Relaxed structures from a DFT study of these cases:
- RuO4 adsorbed on a full inhibitor layer of hexanethiol (bound by HexSH → C6H13S* + ½ H2; 5.7 per nm²) on bare Ru(0001)
- the reaction [C6H13S]* + RuO4 → [C6H13S]ORuO3* at a full inhibitor layer of hexanethiol (bound by HexSH → C6H13S* + ½ H2; 5.7 per nm²) on bare Ru(0001)
- the reaction RuO4 → RuO3* + O* at a full inhibitor layer of hexanethiol (bound by HexSH → C6H13S* + ½ H2; 5.7 per nm²) on bare Ru(0001)
- RuO4 adsorbed on a full inhibitor layer of hexanethiol (bound by HexSH → C6H13S* + ½ H2; 5.7 per nm²), less one molecule per cell, on bare Ru(0001)
- the reaction RuO4 → RuO3* + O* at a full inhibitor layer of hexanethiol (bound by HexSH → C6H13S* + ½ H2; 5.7 per nm²), less one molecule per cell, on bare Ru(0001)

They can include metastable forms and reference structures, such as a clean host or a free molecule. Learned potentials proposed many of the starting structures, and made any amorphous part.

A slab (C54H117O4Ru101S9), relaxed in r2SCAN+rVV10 with the first 50 atoms held:
285
Lattice="13.485 0 0 -6.7425 11.6784 0 0 0 32.5" pbc="T T F"
Ru 0 1.557 6
Ru 2.697 1.557 6
Ru 5.394 1.557 6
Ru 8.091 1.557 6
Ru 10.788 1.557 6
Ru -1.349 3.893 6
Ru 1.348 3.893 6
Ru 4.045 3.893 6
Ru 6.742 3.893 6
Ru 9.439 3.893 6
Ru -2.697 6.229 6
Ru 0 6.229 6
Ru 2.697 6.229 6
Ru 5.394 6.229 6
Ru 8.091 6.229 6
Ru -4.046 8.564 6
Ru -1.349 8.564 6
Ru 1.348 8.564 6
Ru 4.045 8.564 6
Ru 6.742 8.564 6
Ru -5.394 10.9 6
Ru -2.697 10.9 6
Ru 0 10.9 6
Ru 2.697 10.9 6
Ru 5.394 10.9 6
Ru 1.348 0.779 8.126
Ru 4.045 0.779 8.126
Ru 6.742 0.779 8.126
Ru 9.439 0.779 8.126
Ru 12.136 0.779 8.126
Ru 0 3.114 8.126
Ru 2.697 3.114 8.126
Ru 5.394 3.114 8.126
Ru 8.091 3.114 8.126
Ru 10.788 3.114 8.126
Ru -1.349 5.45 8.126
Ru 1.348 5.45 8.126
Ru 4.045 5.45 8.126
Ru 6.742 5.45 8.126
Ru 9.439 5.45 8.126
Ru -2.697 7.786 8.126
Ru 0 7.786 8.126
Ru 2.697 7.786 8.126
Ru 5.394 7.786 8.126
Ru 8.091 7.786 8.126
Ru -4.046 10.121 8.126
Ru -1.349 10.121 8.126
Ru 1.348 10.121 8.126
Ru 4.045 10.121 8.126
Ru 6.742 10.121 8.126
Ru -0.001 1.557 10.233
Ru 2.69 1.561 10.232
Ru 5.401 1.555 10.248
Ru 8.091 1.557 10.223
Ru 4.04 3.893 10.24
Ru 9.431 3.906 10.248
Ru -2.714 6.233 10.238
Ru 0 6.22 10.248
Ru 5.39 6.238 10.236
Ru -4.049 8.565 10.243
Ru -1.347 8.565 10.233
Ru 1.349 8.555 10.236
Ru 4.036 8.559 10.24
Ru 6.733 8.564 10.248
Ru -5.391 10.905 10.234
Ru -2.698 10.898 10.244
Ru 2.696 10.904 10.247
Ru 10.786 1.562 10.256
Ru -1.365 3.894 10.281
Ru 1.346 3.89 10.254
Ru 6.748 3.897 10.259
Ru 2.689 6.229 10.259
Ru 8.125 6.213 10.285
Ru 0.012 10.901 10.252
Ru 5.401 10.895 10.251
Ru 9.461 0.745 12.306
Ru 1.352 0.77 12.291
Ru 4.085 0.762 12.299
Ru 6.747 0.783 12.319
Ru 12.118 0.815 12.315
Ru 0.002 3.105 12.329
Ru 2.716 3.099 12.323
Ru 5.422 3.114 12.318
Ru 8.084 3.09 12.299
Ru 10.801 3.107 12.323
Ru 1.301 5.417 12.345
Ru 4.043 5.435 12.299
Ru -1.339 5.458 12.309
Ru 6.715 5.467 12.313
Ru -2.691 7.805 12.273
Ru 0.021 7.791 12.295
Ru 2.723 7.755 12.332
Ru 5.405 7.767 12.3
Ru 8.055 7.799 12.316
Ru -4.039 10.12 12.32
Ru -1.371 10.108 12.307
Ru 1.352 10.119 12.316
Ru 4.053 10.119 12.306
Ru 6.749 10.129 12.312
Ru 9.442 5.454 12.582
S 1.342 8.557 14.038
S 5.419 0.053 14.078
S 4.073 3.948 14.063
S 6.7 7.121 14.136
S -5.401 10.95 14.057
S 4.057 11.654 14.078
S 9.15 3.76 14.175
S -2.68 6.584 14.157
S 0.706 4.077 14.307
H -1.556 4.188 15.233
H 7.123 4.206 15.374
H 1.843 1.069 15.545
H 2.861 5.339 15.541
H -4.316 7.705 15.511
H 4.875 7.852 15.528
H -2.763 8.55 15.502
H 6.213 9.011 15.522
C -0.556 4.357 15.636
H 0.411 7.097 15.634
C -3.238 7.575 15.642
C 5.958 7.954 15.637
H 9.039 0.01 15.67
C 1.242 0.164 15.673
C 10.08 0.342 15.731
H 0.194 0.469 15.731
H 5.635 1.753 15.701
C 8.171 4.273 15.676
C 3.815 4.822 15.674
H 4.616 5.563 15.711
C 0.636 8.164 15.692
H -0.306 8.719 15.725
C 5.161 0.77 15.757
H 10.095 1.432 15.795
H 8.416 5.325 15.831
H 4.084 0.913 15.861
H -0.478 5.408 15.915
H -0.592 2.44 16.617
H 8.148 2.405 16.748
H 0.053 11.445 16.74
H 3.078 3.121 16.759
C -0.262 3.464 16.834
H 2.477 7.945 16.784
H 4.039 10.282 16.791
H -4.02 10.728 16.767
H 5.142 11.649 16.842
C 8.494 3.436 16.895
C 3.818 3.921 16.887
H 6.257 6.276 16.945
C 6.476 7.35 16.924
C 1.526 8.484 16.872
H 1.764 9.554 16.883
H -5.646 10.082 16.9
H -1.493 10.615 16.875
C -5.073 11.016 16.867
C 4.082 11.373 16.881
C -1.022 11.606 16.885
H 0.82 3.409 17.001
H 4.794 3.433 16.984
H 9.583 3.382 17.021
H -1.777 6.716 16.953
C -2.851 6.928 16.954
H 7.568 7.433 16.957
H -3.349 5.957 17.057
H -2.013 4.072 17.95
H 2.024 1.059 18.116
C -0.93 3.982 18.105
H 6.787 4.038 18.081
H 2.512 5.139 18.101
H 0.579 7.025 18.143
H 4.788 7.943 18.131
H -2.604 8.738 18.099
C 1.452 0.122 18.158
C 10.23 0.147 18.212
H 0.399 0.426 18.216
C 5.457 0.615 18.221
H 5.96 1.591 18.227
C 7.882 4.021 18.166
C 3.524 4.715 18.157
H 4.209 5.573 18.208
C -3.169 7.798 18.168
C 5.885 8.007 18.167
H -4.227 8.087 18.164
C 0.814 8.098 18.166
H -0.152 8.618 18.206
H 6.122 9.078 18.17
H 2.414 11.588 18.23
H 4.384 0.834 18.304
H 10.293 1.24 18.278
H -0.574 5.002 18.296
H 8.19 5.071 18.259
H -1.073 2.126 19.195
C -0.663 3.134 19.341
H 7.944 2.232 19.377
H 2.934 3.074 19.425
C 8.292 3.272 19.427
H 4.655 3.405 19.429
C 3.67 3.89 19.428
C 1.595 8.413 19.432
H 1.892 9.469 19.421
H -5.477 10.086 19.446
H 4.087 10.118 19.383
H -1.321 10.506 19.422
H -3.86 10.758 19.392
C -4.923 11.034 19.42
C 4.157 11.21 19.433
H 0.234 11.319 19.406
H 5.23 11.444 19.421
C -0.849 11.498 19.443
H 0.42 3.006 19.469
H 9.388 3.217 19.465
H -3.395 6.15 19.534
H 6.129 6.298 19.453
H -1.772 6.803 19.468
C -2.831 7.092 19.476
C 6.391 7.364 19.453
H 7.489 7.398 19.47
H 2.526 7.83 19.45
H 11.157 3.878 20.48
C -1.246 3.751 20.607
H -0.143 8.713 20.643
C 10.29 0.027 20.738
C 1.525 0.147 20.689
H 0.468 0.438 20.691
C 5.532 0.528 20.743
H 2.088 1.088 20.664
H 5.979 1.529 20.737
C 7.78 3.928 20.703
H 6.684 3.972 20.673
C 3.516 4.718 20.696
H -0.835 4.758 20.733
H 8.119 4.97 20.73
H 2.53 5.196 20.71
H 4.252 5.531 20.675
H 0.488 7.076 20.702
C -3.112 7.923 20.72
H 4.752 7.991 20.693
C 5.849 8.02 20.715
C 0.785 8.13 20.69
H -4.169 8.215 20.731
H -2.548 8.862 20.659
H 6.119 9.083 20.711
H 2.477 11.461 20.747
H 4.447 0.69 20.769
H 10.341 1.122 20.762
H 12.118 1.93 21.783
C -0.959 2.94 21.859
H 7.907 2.166 21.968
H 0.116 2.857 22.033
C 8.236 3.209 21.965
H 9.327 3.208 22.042
H 4.659 3.377 21.966
C 3.696 3.897 21.965
H 6.055 6.312 22.039
H -1.696 6.932 22.038
C -2.758 7.192 22.008
C 6.354 7.363 21.992
H 7.446 7.397 22.047
C 1.53 8.458 21.972
H 1.871 9.495 21.973
H 4.119 10.037 22.002
H -5.473 10.14 22.031
H -1.219 10.458 22.034
H -3.834 10.787 22.002
C -4.891 11.063 21.965
C 4.217 11.124 21.975
H 0.315 11.323 22.007
H 5.285 11.357 21.991
C -0.77 11.455 21.99
H 2.911 3.141 22.058
H -3.324 6.26 22.096
H 2.405 7.814 22.098
O 0.804 5.394 22.382
H -1.391 3.407 22.746
H 0.895 8.322 22.85
H 5.687 0.309 22.898
H 7.84 3.687 22.862
H 3.656 4.525 22.855
H -2.974 7.796 22.89
H 5.959 7.858 22.88
H 3.779 11.521 22.892
H -5.111 11.66 22.852
Ru 0.881 5.476 24.088
O 2.372 6.153 24.546
O -0.397 6.446 24.648
O 0.741 3.905 24.717

A slab (C54H117O4Ru101S9), relaxed in r2SCAN+rVV10 with the first 50 atoms held:
285
Lattice="13.485 0 0 -6.7425 11.6784 0 0 0 32.5" pbc="T T F"
Ru 0 1.557 6
Ru 2.697 1.557 6
Ru 5.394 1.557 6
Ru 8.091 1.557 6
Ru 10.788 1.557 6
Ru -1.349 3.893 6
Ru 1.348 3.893 6
Ru 4.045 3.893 6
Ru 6.742 3.893 6
Ru 9.439 3.893 6
Ru -2.697 6.229 6
Ru 0 6.229 6
Ru 2.697 6.229 6
Ru 5.394 6.229 6
Ru 8.091 6.229 6
Ru -4.046 8.564 6
Ru -1.349 8.564 6
Ru 1.348 8.564 6
Ru 4.045 8.564 6
Ru 6.742 8.564 6
Ru -5.394 10.9 6
Ru -2.697 10.9 6
Ru 0 10.9 6
Ru 2.697 10.9 6
Ru 5.394 10.9 6
Ru 1.348 0.779 8.126
Ru 4.045 0.779 8.126
Ru 6.742 0.779 8.126
Ru 9.439 0.779 8.126
Ru 12.136 0.779 8.126
Ru 0 3.114 8.126
Ru 2.697 3.114 8.126
Ru 5.394 3.114 8.126
Ru 8.091 3.114 8.126
Ru 10.788 3.114 8.126
Ru -1.349 5.45 8.126
Ru 1.348 5.45 8.126
Ru 4.045 5.45 8.126
Ru 6.742 5.45 8.126
Ru 9.439 5.45 8.126
Ru -2.697 7.786 8.126
Ru 0 7.786 8.126
Ru 2.697 7.786 8.126
Ru 5.394 7.786 8.126
Ru 8.091 7.786 8.126
Ru -4.046 10.121 8.126
Ru -1.349 10.121 8.126
Ru 1.348 10.121 8.126
Ru 4.045 10.121 8.126
Ru 6.742 10.121 8.126
Ru 0.003 1.549 10.237
Ru 2.689 1.553 10.241
Ru 8.091 1.561 10.221
Ru 1.354 3.878 10.244
Ru 4.045 3.891 10.239
Ru 9.431 3.909 10.248
Ru -2.719 6.236 10.242
Ru -0.009 6.229 10.235
Ru 5.393 6.237 10.237
Ru -4.044 8.56 10.243
Ru -1.351 8.566 10.238
Ru 1.352 8.557 10.232
Ru 4.038 8.563 10.236
Ru -5.387 10.904 10.24
Ru -2.698 10.895 10.246
Ru 2.697 10.904 10.246
Ru 5.4 1.559 10.254
Ru 10.787 1.561 10.257
Ru -1.365 3.896 10.269
Ru 6.748 3.897 10.267
Ru 2.703 6.232 10.255
Ru 8.123 6.212 10.289
Ru 6.738 8.567 10.258
Ru 0.011 10.904 10.253
Ru 5.4 10.897 10.256
Ru 9.462 0.745 12.301
Ru 1.354 0.785 12.314
Ru 4.084 0.767 12.308
Ru 6.741 0.779 12.314
Ru 12.112 0.818 12.313
Ru 0.008 3.106 12.311
Ru 2.706 3.098 12.319
Ru 5.41 3.12 12.328
Ru 8.08 3.093 12.308
Ru 10.791 3.108 12.32
Ru -1.3 5.424 12.319
Ru 1.348 5.448 12.295
Ru 4.041 5.431 12.303
Ru 6.714 5.468 12.323
Ru -2.685 7.792 12.298
Ru 0.02 7.802 12.283
Ru 2.723 7.766 12.328
Ru 5.402 7.769 12.294
Ru 8.057 7.796 12.319
Ru -4.052 10.119 12.315
Ru -1.362 10.109 12.309
Ru 1.35 10.114 12.315
Ru 4.048 10.126 12.308
Ru 6.741 10.121 12.315
Ru 9.458 5.472 12.605
S 5.432 0.093 14.1
S 3.958 3.954 14.087
S -0.011 4.554 14.093
S 6.669 7.111 14.14
S 1.317 8.542 14.053
S -5.317 10.96 14.069
S 4.04 11.632 14.095
S 9.156 3.764 14.185
S -2.826 6.708 14.283
H 7.135 4.175 15.409
H 4.759 7.881 15.408
H 2.433 5.038 15.544
H 0.186 7.082 15.539
H 2.138 11.457 15.516
H -1.823 4.115 15.566
H 8.85 7.676 15.605
C 5.833 7.926 15.608
H -3.187 8.697 15.568
H 6.145 8.972 15.551
C 9.865 0.231 15.673
H 1.977 0.922 15.712
H 9.747 1.316 15.727
H 6.36 1.632 15.672
H -0.245 2.137 15.652
C -0.747 4.211 15.747
C 8.184 4.323 15.68
C 3.487 4.775 15.68
H 4.071 5.698 15.709
C -3.546 7.671 15.698
C 0.526 8.113 15.667
H -0.354 8.762 15.718
H -3.625 11.237 15.702
C -4.682 11.51 15.724
C 5.556 0.898 15.766
H 8.367 5.395 15.752
H 4.612 1.431 15.894
C -0.154 2.963 16.369
H -0.572 5.104 16.35
H 0.918 3.119 16.542
H 3.161 2.982 16.823
H 2.315 7.631 16.753
H 3.929 10.268 16.809
H 0.025 11.096 16.756
H 11.603 0.075 16.918
H 8.312 2.538 16.875
C 3.721 3.923 16.906
H 5.911 6.215 16.909
H -1.946 6.975 16.939
C 6.218 7.268 16.916
C 1.434 8.274 16.865
H 1.801 9.305 16.918
H -5.335 9.802 16.852
H -1.703 10.8 16.865
C -5.395 10.895 16.908
H 7.026 11.157 16.882
C 3.84 11.357 16.887
C -0.944 11.592 16.892
H 4.78 3.649 16.973
C 8.571 3.6 16.952
H -3.391 5.999 17.039
C -3.04 7.037 16.983
H 7.308 7.261 17.017
H 9.66 3.645 17.088
H 11.605 2.315 17.483
C -0.841 2.603 17.686
H 4.517 7.978 18.047
H -0.352 1.71 18.091
H 6.801 4.111 18.084
H 2.241 4.942 18.097
H 0.334 6.888 18.098
C 5.613 7.974 18.128
H 5.921 9.027 18.126
C 9.847 0.066 18.168
C 5.749 0.629 18.24
H 9.699 1.152 18.183
C 7.891 4.207 18.179
C 3.301 4.664 18.171
H 8.096 5.284 18.21
H 3.855 5.61 18.232
C 0.689 7.927 18.15
H -0.213 8.551 18.221
H -3.015 8.785 18.244
H -3.697 11.129 18.207
H 2.097 11.305 18.161
C -4.765 11.38 18.213
H 1.926 0.799 18.255
H 4.798 1.17 18.321
H 6.535 1.395 18.272
C -3.437 7.771 18.256
H -4.526 7.897 18.291
H -1.509 4.518 18.413
C -0.837 3.713 18.734
H 0.167 4.159 18.798
H 2.949 2.934 19.408
C 3.531 3.866 19.447
H 5.713 6.271 19.448
C 6.03 7.323 19.442
H 2.386 7.432 19.379
C 1.521 8.108 19.411
H 1.93 9.127 19.435
H -5.389 9.703 19.414
H 4.022 10.254 19.429
H -1.625 10.607 19.403
H 0.111 10.851 19.389
C 3.831 11.333 19.442
C -0.847 11.383 19.441
H 11.557 0.14 19.464
H 8.12 2.502 19.477
H 4.586 3.561 19.499
C 8.354 3.574 19.484
H 9.447 3.642 19.545
H -3.402 6.024 19.513
H -1.885 6.899 19.469
C -2.973 7.035 19.508
H 7.126 7.298 19.499
C -5.404 10.798 19.466
H 7.021 11.082 19.504
H 11.301 2.668 20.054
C -1.245 3.231 20.124
H -0.005 1.445 20.216
H 0.311 6.831 20.644
H 4.389 8.07 20.613
C 9.802 0.025 20.703
H 9.574 1.096 20.684
H 6.654 4.156 20.669
C 7.749 4.217 20.725
C 3.162 4.646 20.701
H 2.105 4.93 20.66
H 7.989 5.287 20.724
H 3.727 5.587 20.709
C 0.717 7.847 20.678
C 5.483 8.028 20.675
H -0.147 8.524 20.693
H 5.826 9.069 20.672
H -3.663 10.904 20.712
H 2.091 11.188 20.693
C -4.702 11.251 20.74
C 5.797 0.459 20.761
H 2.09 0.667 20.757
H 4.842 0.997 20.793
H 6.577 1.229 20.787
C -0.183 2.362 20.78
H -1.449 4.094 20.765
C -3.346 7.746 20.8
H -4.435 7.874 20.836
H -2.925 8.759 20.784
H 0.763 2.905 20.852
H -0.474 2.074 21.792
H 11.488 0.253 22.041
H 2.857 2.946 22.016
C 8.241 3.584 22.018
C 3.43 3.877 21.986
H 5.538 6.325 22.023
H -1.778 6.919 22.042
C -2.867 7.009 22.042
H 2.346 7.293 21.994
C 5.898 7.357 21.977
C 1.528 8.016 21.953
H 1.962 9.019 22.017
H -5.417 9.657 22.026
H 4.056 10.306 22.035
H -1.6 10.472 21.994
C -5.38 10.749 22.006
H 0.144 10.72 21.995
C -0.818 11.238 21.982
C 3.81 11.37 21.984
H 7.953 2.531 22.079
H 4.489 3.618 22.079
H 9.331 3.63 22.095
H -3.279 5.997 22.086
H 6.987 7.326 22.076
H -6.408 11.116 22.069
O 0.283 5.119 22.32
H 0.91 7.858 22.839
H 5.502 7.887 22.844
H 5.841 0.13 22.908
H 7.829 4.089 22.893
H 3.144 4.458 22.865
H -4.854 11.081 22.902
H 3.224 11.621 22.869
H -3.156 7.525 22.959
O -1.92 3.781 23.342
Ru -0.468 4.576 23.756
O 0.572 3.495 24.552
O -0.804 5.913 24.747

A slab (C54H117Ru100S9), relaxed in r2SCAN+rVV10 with the first 50 atoms held:
280
Lattice="13.485 0 0 -6.7425 11.6784 0 0 0 30" pbc="T T F"
Ru 0 1.557 6
Ru 2.697 1.557 6
Ru 5.394 1.557 6
Ru 8.091 1.557 6
Ru 10.788 1.557 6
Ru -1.349 3.893 6
Ru 1.348 3.893 6
Ru 4.045 3.893 6
Ru 6.742 3.893 6
Ru 9.439 3.893 6
Ru -2.697 6.229 6
Ru 0 6.229 6
Ru 2.697 6.229 6
Ru 5.394 6.229 6
Ru 8.091 6.229 6
Ru -4.046 8.564 6
Ru -1.349 8.564 6
Ru 1.348 8.564 6
Ru 4.045 8.564 6
Ru 6.742 8.564 6
Ru -5.394 10.9 6
Ru -2.697 10.9 6
Ru 0 10.9 6
Ru 2.697 10.9 6
Ru 5.394 10.9 6
Ru 1.348 0.779 8.126
Ru 4.045 0.779 8.126
Ru 6.742 0.779 8.126
Ru 9.439 0.779 8.126
Ru 12.136 0.779 8.126
Ru 0 3.114 8.126
Ru 2.697 3.114 8.126
Ru 5.394 3.114 8.126
Ru 8.091 3.114 8.126
Ru 10.788 3.114 8.126
Ru -1.349 5.45 8.126
Ru 1.348 5.45 8.126
Ru 4.045 5.45 8.126
Ru 6.742 5.45 8.126
Ru 9.439 5.45 8.126
Ru -2.697 7.786 8.126
Ru 0 7.786 8.126
Ru 2.697 7.786 8.126
Ru 5.394 7.786 8.126
Ru 8.091 7.786 8.126
Ru -4.046 10.121 8.126
Ru -1.349 10.121 8.126
Ru 1.348 10.121 8.126
Ru 4.045 10.121 8.126
Ru 6.742 10.121 8.126
Ru 0.003 1.55 10.236
Ru 2.689 1.552 10.242
Ru 8.09 1.561 10.223
Ru 1.354 3.879 10.244
Ru 4.045 3.891 10.239
Ru 9.431 3.91 10.249
Ru -2.718 6.236 10.244
Ru -0.01 6.229 10.237
Ru 5.392 6.237 10.236
Ru -4.044 8.559 10.244
Ru -1.351 8.566 10.238
Ru 1.351 8.558 10.231
Ru 4.037 8.564 10.236
Ru -5.388 10.905 10.239
Ru -2.698 10.895 10.247
Ru 2.697 10.904 10.247
Ru 5.399 1.559 10.255
Ru 10.787 1.561 10.257
Ru -1.366 3.897 10.268
Ru 6.748 3.897 10.267
Ru 2.702 6.231 10.256
Ru 8.122 6.213 10.289
Ru 6.739 8.567 10.258
Ru 0.01 10.905 10.253
Ru 5.4 10.898 10.256
Ru 9.463 0.746 12.3
Ru 1.353 0.784 12.312
Ru 4.083 0.768 12.308
Ru 6.74 0.778 12.314
Ru 12.112 0.822 12.313
Ru 0.003 3.105 12.313
Ru 2.705 3.098 12.319
Ru 5.41 3.119 12.326
Ru 8.079 3.094 12.31
Ru 10.793 3.108 12.317
Ru -1.301 5.421 12.32
Ru 1.348 5.449 12.294
Ru 4.041 5.431 12.303
Ru 6.712 5.466 12.321
Ru -2.684 7.79 12.3
Ru 0.019 7.802 12.284
Ru 2.723 7.766 12.328
Ru 5.402 7.77 12.291
Ru 8.056 7.797 12.319
Ru -4.052 10.119 12.314
Ru -1.363 10.106 12.306
Ru 1.349 10.116 12.315
Ru 4.045 10.126 12.308
Ru 6.739 10.119 12.313
Ru 9.458 5.471 12.609
S 5.432 0.1 14.106
S 3.949 3.96 14.094
S -0.025 4.543 14.107
S 6.663 7.126 14.144
S 1.316 8.545 14.058
S -5.314 10.965 14.071
S 4.046 11.629 14.101
S 9.14 3.768 14.198
S -2.836 6.721 14.296
H 7.099 4.2 15.394
H 4.754 7.942 15.391
H -1.871 4.069 15.54
H 2.408 5.07 15.527
H 0.16 7.086 15.535
H -3.185 8.746 15.534
H 6.15 9.022 15.519
H 2.115 11.442 15.489
C 9.826 0.248 15.649
H 8.832 7.755 15.567
C 5.828 7.979 15.59
H 2.021 0.982 15.651
H 9.676 1.331 15.678
H 6.376 1.655 15.66
C -0.806 4.218 15.747
C 8.146 4.355 15.667
C 3.464 4.815 15.666
H 8.324 5.43 15.725
H 4.044 5.741 15.685
C -3.567 7.73 15.677
C 0.502 8.117 15.663
H -0.378 8.768 15.707
H -3.619 11.268 15.704
C -4.669 11.57 15.703
C 5.562 0.933 15.758
H -0.256 2.154 15.77
H 4.625 1.478 15.883
H -0.689 5.14 16.32
C -0.182 3.021 16.439
H 0.887 3.207 16.599
H 3.141 3.037 16.83
H 2.284 7.635 16.758
H 3.925 10.332 16.823
H 0.011 11.121 16.757
H 11.553 0.167 16.915
H 8.282 2.587 16.884
C 3.702 3.977 16.903
H 5.889 6.286 16.912
C 6.205 7.336 16.908
C 1.401 8.276 16.87
H 1.767 9.308 16.928
H -5.382 9.92 16.878
H -1.719 10.849 16.868
C -5.41 11.016 16.901
H -6.467 11.305 16.853
C 3.801 11.419 16.883
C -0.95 11.632 16.892
H 4.761 3.699 16.961
C 8.528 3.653 16.952
H -2.003 7.015 16.95
C -3.095 7.114 16.983
H 7.296 7.319 17.007
H 9.616 3.711 17.094
H -3.48 6.089 17.06
H 11.593 2.405 17.602
C -0.853 2.709 17.779
H 4.513 8.066 18.037
H 6.746 4.151 18.07
H 2.239 5.008 18.104
H 0.298 6.884 18.09
C 5.609 8.059 18.113
H 5.919 9.112 18.097
H 2.053 11.337 18.146
C 9.792 0.121 18.156
C 5.755 0.668 18.239
H 1.938 0.94 18.209
H 9.619 1.204 18.163
H -0.351 1.839 18.22
C 7.834 4.264 18.168
C 3.299 4.725 18.168
H 8.023 5.344 18.187
H 3.858 5.668 18.219
C -3.475 7.889 18.237
C 0.655 7.921 18.153
H -0.245 8.547 18.231
H -3.013 8.886 18.208
H -3.72 11.243 18.209
C -4.781 11.52 18.198
H 4.815 1.229 18.319
H 6.557 1.418 18.273
H -4.559 8.06 18.258
H -1.504 4.665 18.399
C -0.847 3.871 18.771
H 0.162 4.307 18.82
H 2.947 3.002 19.415
C 3.542 3.926 19.44
H 5.715 6.371 19.449
H 2.374 7.434 19.356
C 6.03 7.423 19.432
C 1.493 8.087 19.413
H -5.465 9.89 19.427
H 3.992 10.333 19.423
H -1.663 10.665 19.404
H 0.079 10.859 19.384
C -0.863 11.419 19.44
C 3.78 11.409 19.433
H 11.499 0.233 19.454
H 8.078 2.579 19.489
H 4.592 3.605 19.471
C 8.3 3.653 19.482
H 9.393 3.734 19.54
H -3.52 6.166 19.523
H -1.97 6.982 19.481
C -3.052 7.16 19.507
H 7.126 7.4 19.486
H 1.88 9.114 19.461
C -5.444 10.987 19.46
H -6.495 11.304 19.488
H 11.265 2.911 20.124
C -1.283 3.478 20.182
H -0.052 1.703 20.429
H 0.339 6.752 20.638
H 4.391 8.173 20.605
H 5.822 9.182 20.645
C 9.748 0.088 20.695
H 2.078 0.854 20.734
H 9.506 1.157 20.677
H 6.596 4.232 20.661
C 7.689 4.306 20.714
C 3.217 4.706 20.707
H 2.161 5 20.689
H 7.916 5.379 20.699
H 3.787 5.643 20.701
C 0.715 7.782 20.686
C 5.486 8.138 20.661
H -0.173 8.425 20.723
H -3.7 11.074 20.702
H 2.043 11.24 20.685
C -4.733 11.438 20.729
C 5.809 0.493 20.763
H 4.872 1.062 20.799
H 6.614 1.236 20.79
H -1.509 4.384 20.755
C -3.412 7.905 20.783
H -4.492 8.096 20.794
H -2.933 8.892 20.769
C -0.244 2.653 20.93
H 0.705 3.192 20.995
H -0.568 2.427 21.948
H 11.44 0.322 22.022
H 2.955 2.993 22.014
H 4.583 3.667 22.032
C 8.187 3.695 22.017
C 3.521 3.928 21.979
H 5.559 6.45 22.027
C -3.011 7.155 22.045
H 2.404 7.3 21.961
C 5.912 7.484 21.969
C 1.542 7.973 21.95
H 1.924 8.995 22.015
H -5.462 9.867 22.035
H 4.014 10.376 22.022
H -1.646 10.529 21.991
H 0.107 10.708 21.983
C -5.416 10.959 22.002
C -0.835 11.263 21.98
C 3.762 11.438 21.974
H 7.907 2.641 22.093
H 9.278 3.748 22.08
H -3.501 6.179 22.089
H -1.931 6.984 22.07
H 7.002 7.459 22.06
H -6.442 11.331 22.059
H 5.519 8.021 22.834
H 9.921 0.007 22.863
H 5.853 0.152 22.911
H 7.777 4.213 22.887
H 3.273 4.502 22.874
H -3.283 7.706 22.948
H 0.955 7.779 22.85
H -4.887 11.297 22.895
